Relaxed structures: P63/mmc TaS2(0001) on Cmc21 WP2(010)

13 cells of TaS2(0001) on 8 of WP2(010), with [1-100] along [10-1]; the film is strained by +3.9% and −2.2% in the plane and −0.6% along its normal. The learned potential PET-MAD placed the film on the substrate, for up to three pairs of terminations. DFT then relaxed up to 6 Å on each side of the interface, with the rest of the substrate held and the rest of the film rigid, and the same atoms of each slab alone.

The interface (96 P, 52 S, 26 Ta and 48 W atoms), relaxed in r2SCAN+rVV10:
222
Lattice="3.1716 4.9722 0 -19.0294 9.9445 0 0 0 40.32" pbc="T T F"
P -4.753 3.789 6.549
P -1.582 3.789 6.549
P 1.59 3.789 6.549
P -14.268 8.761 6.549
P -11.097 8.761 6.549
P -7.925 8.761 6.549
P -4.753 8.761 6.549
P -14.268 13.734 6.549
P -7.925 5.537 7.917
P -4.753 5.537 7.917
P -1.582 5.537 7.917
P 1.59 5.537 7.917
P -17.44 10.509 7.917
P -14.268 10.509 7.917
P -11.097 10.509 7.917
P -7.925 10.509 7.917
W -3.168 2.5 7.957
W 0.004 2.5 7.957
W -12.682 7.472 7.957
W -9.511 7.472 7.957
W -6.339 7.472 7.957
W -3.168 7.472 7.957
W -15.854 12.445 7.957
W -12.682 12.445 7.957
P -4.753 3.082 9.692
P -1.582 3.082 9.692
P 1.59 3.082 9.692
P -14.268 8.055 9.692
P -11.096 8.055 9.692
P -7.925 8.055 9.692
P -4.753 8.055 9.692
P -14.268 13.027 9.692
W -9.511 4.971 9.855
W -6.34 4.971 9.855
W -3.168 4.971 9.855
W 0.003 4.971 9.855
W -19.026 9.944 9.855
W -15.854 9.944 9.855
W -12.683 9.944 9.855
W -9.511 9.944 9.855
P -1.583 1.459 11.09
P -11.098 6.431 11.09
P -7.926 6.431 11.09
P -4.755 6.431 11.09
P -1.583 6.431 11.09
P -17.441 11.403 11.09
P -14.27 11.403 11.09
P -11.098 11.403 11.09
P -6.343 3.981 12.182
P -3.172 3.981 12.182
P 0 3.981 12.182
P -15.858 8.953 12.182
P -12.686 8.953 12.182
P -9.515 8.953 12.182
P -6.343 8.953 12.182
P -15.858 13.925 12.182
W -1.586 2.482 13.38
W 1.586 2.482 13.38
W -11.1 7.455 13.38
W -7.929 7.455 13.38
W -4.757 7.455 13.38
W -1.586 7.455 13.38
W -14.272 12.427 13.38
W -11.1 12.427 13.38
P 0 0.583 13.645
P -9.515 5.555 13.645
P -6.343 5.555 13.645
P -3.172 5.555 13.645
P 0 5.555 13.645
P -15.858 10.527 13.645
P -12.686 10.527 13.645
P -9.515 10.527 13.645
P -3.172 3.069 15.195
P 0 3.069 15.195
P -12.686 8.041 15.195
P -9.515 8.041 15.195
P -6.343 8.041 15.195
P -3.172 8.041 15.195
P -15.858 13.013 15.195
P -12.686 13.013 15.195
W -7.929 4.968 15.46
W -4.757 4.968 15.46
W -1.586 4.968 15.46
W 1.586 4.968 15.46
W -17.444 9.941 15.46
W -14.272 9.941 15.46
W -11.101 9.941 15.46
W -7.929 9.941 15.46
P 0 1.495 16.658
P -9.515 6.467 16.658
P -6.343 6.467 16.658
P -3.172 6.467 16.658
P 0 6.467 16.658
P -15.858 11.439 16.658
P -12.686 11.439 16.658
P -9.515 11.439 16.658
P -4.76 3.947 17.738
P -1.592 3.946 17.742
P 1.581 3.946 17.74
P -14.274 8.921 17.741
P -11.1 8.923 17.739
P -7.929 8.923 17.738
P -4.759 8.921 17.737
P -14.275 13.892 17.744
W -3.179 2.473 18.979
W -0.007 2.471 18.976
W -12.685 7.448 18.974
W -9.511 7.449 18.968
W -6.344 7.448 18.975
W -3.176 7.443 18.966
W -15.863 12.417 18.977
W -12.686 12.421 18.981
P -7.929 5.537 19.165
P -4.759 5.535 19.167
P -1.596 5.533 19.171
P 1.576 5.53 19.175
P -17.45 10.508 19.173
P -14.272 10.503 19.178
P -11.096 10.511 19.169
P -7.921 10.509 19.169
P -4.772 3.049 20.827
P 1.575 3.037 20.834
P -1.598 3.051 20.85
P -14.264 8.011 20.845
P -11.091 8.023 20.826
P -7.925 8.026 20.837
P -4.758 8.02 20.837
P -14.276 12.998 20.842
W -9.506 4.979 20.932
W -6.35 4.975 20.914
W -3.183 4.982 20.939
W -0.014 4.97 20.926
W 3.157 4.978 20.933
W -12.681 9.945 20.928
W -15.859 9.951 20.932
W -9.506 9.957 20.923
P -1.611 1.318 22.201
P -11.082 6.325 22.209
P -7.921 6.325 22.213
P -4.774 6.312 22.211
P -1.616 6.342 22.226
P -17.464 11.306 22.241
P -14.27 11.268 22.195
P -11.075 11.285 22.234
S -3.645 3.674 24.805
S -6.372 5.588 24.842
S -3.418 7.129 24.826
S -9.117 7.507 24.848
S -6.151 9.031 24.797
S -0.93 1.769 24.946
S 1.957 3.288 24.947
S -0.694 5.185 24.89
S -11.792 9.402 24.934
S -8.881 10.95 24.937
S -14.713 7.885 24.972
S -17.331 9.765 24.987
S -14.422 11.335 25.034
Ta -2.883 1.909 26.418
Ta -5.553 3.816 26.364
Ta -2.632 5.344 26.376
Ta -8.275 5.71 26.374
Ta -5.335 7.25 26.367
Ta -8.031 9.145 26.39
Ta 0.059 3.447 26.489
Ta 2.968 4.946 26.506
Ta -10.971 7.613 26.46
Ta -13.654 9.515 26.525
Ta -10.734 11.052 26.505
Ta -16.318 11.448 26.535
Ta -13.392 12.989 26.568
S -3.683 3.705 27.918
S -6.369 5.588 27.906
S -3.439 7.133 27.897
S -9.041 7.474 27.934
S -6.123 9.019 27.904
S -1.02 1.786 27.997
S 1.916 3.305 28.048
S -0.772 5.248 27.966
S -11.74 9.374 28.028
S -8.801 10.896 27.99
S -14.662 7.851 28.07
S -17.369 9.806 28.076
S -14.428 11.304 28.078
S 0.954 1.643 30.958
S -1.729 3.555 30.958
S -7.34 3.938 30.958
S 1.198 5.085 30.958
S -4.413 5.468 30.958
S -10.024 5.85 30.958
S -1.485 6.998 30.958
S -7.097 7.38 30.958
S -12.708 7.763 30.958
S -9.78 9.293 30.958
S -15.391 9.675 30.958
S -12.464 11.205 30.958
S -15.147 13.117 30.958
Ta -2.765 1.895 32.494
Ta 0.163 3.425 32.494
Ta -5.449 3.808 32.494
Ta 3.09 4.955 32.494
Ta -2.521 5.338 32.494
Ta -8.132 5.72 32.494
Ta -5.205 7.25 32.494
Ta -10.816 7.633 32.494
Ta -7.888 9.162 32.494
Ta -13.5 9.545 32.494
Ta -10.572 11.075 32.494
Ta -16.183 11.457 32.494
Ta -13.256 12.987 32.494
S 0.954 1.643 34.045
S -1.73 3.555 34.045
S -7.341 3.938 34.045
S 1.198 5.085 34.045
S -4.414 5.468 34.045
S -10.025 5.85 34.045
S -1.486 6.998 34.045
S -7.097 7.38 34.045
S -12.708 7.763 34.045
S -9.781 9.293 34.045
S -15.392 9.675 34.045
S -12.464 11.205 34.045
S -15.148 13.118 34.045

The strained slab of P63/mmc TaS2(0001) alone (52 S and 26 Ta atoms), relaxed in r2SCAN+rVV10:
78
Lattice="3.1716 4.9722 0 -19.0294 9.9445 0 0 0 22.4" pbc="T T F"
S -1.012 1.751 6.625
S 1.915 3.281 6.625
S -3.696 3.663 6.625
S -0.768 5.193 6.625
S -6.38 5.576 6.625
S -3.452 7.106 6.625
S -9.063 7.488 6.625
S -14.674 7.871 6.625
S -6.136 9.018 6.625
S -11.747 9.4 6.625
S -17.358 9.783 6.625
S -8.819 10.93 6.625
S -14.43 11.313 6.625
Ta -2.903 1.88 8.174
Ta 0.024 3.41 8.174
Ta -5.587 3.793 8.174
Ta 2.952 4.94 8.174
Ta -2.659 5.323 8.174
Ta -8.271 5.705 8.174
Ta -5.343 7.235 8.174
Ta -10.954 7.617 8.174
Ta -8.027 9.147 8.174
Ta -13.638 9.53 8.174
Ta -10.71 11.06 8.174
Ta -16.322 11.442 8.174
Ta -13.394 12.972 8.174
S -1.012 1.753 9.714
S 1.916 3.283 9.714
S -3.696 3.665 9.714
S -0.768 5.195 9.714
S -6.379 5.577 9.714
S -3.452 7.107 9.714
S -9.063 7.49 9.714
S -14.674 7.872 9.714
S -6.135 9.02 9.714
S -11.747 9.402 9.714
S -17.358 9.785 9.714
S -8.819 10.932 9.714
S -14.43 11.315 9.714
S 0.99 1.623 12.668
S -1.693 3.536 12.668
S -7.305 3.918 12.668
S 1.234 5.066 12.668
S -4.377 5.448 12.668
S -9.988 5.83 12.668
S -1.449 6.978 12.668
S -7.061 7.36 12.668
S -12.672 7.743 12.668
S -9.744 9.273 12.668
S -15.355 9.655 12.668
S -12.428 11.185 12.668
S -15.112 13.098 12.668
Ta -2.729 1.876 14.204
Ta 0.198 3.405 14.204
Ta -5.413 3.788 14.204
Ta 3.126 4.935 14.204
Ta -2.485 5.318 14.204
Ta -8.096 5.7 14.204
Ta -5.169 7.23 14.204
Ta -10.78 7.613 14.204
Ta -7.852 9.143 14.204
Ta -13.464 9.525 14.204
Ta -10.536 11.055 14.204
Ta -16.147 11.438 14.204
Ta -13.22 12.967 14.204
S 0.99 1.623 15.755
S -1.694 3.536 15.755
S -7.305 3.918 15.755
S 1.234 5.066 15.755
S -4.378 5.448 15.755
S -9.989 5.831 15.755
S -1.45 6.978 15.755
S -7.061 7.361 15.755
S -12.672 7.743 15.755
S -9.745 9.273 15.755
S -15.356 9.655 15.755
S -12.429 11.185 15.755
S -15.112 13.098 15.755
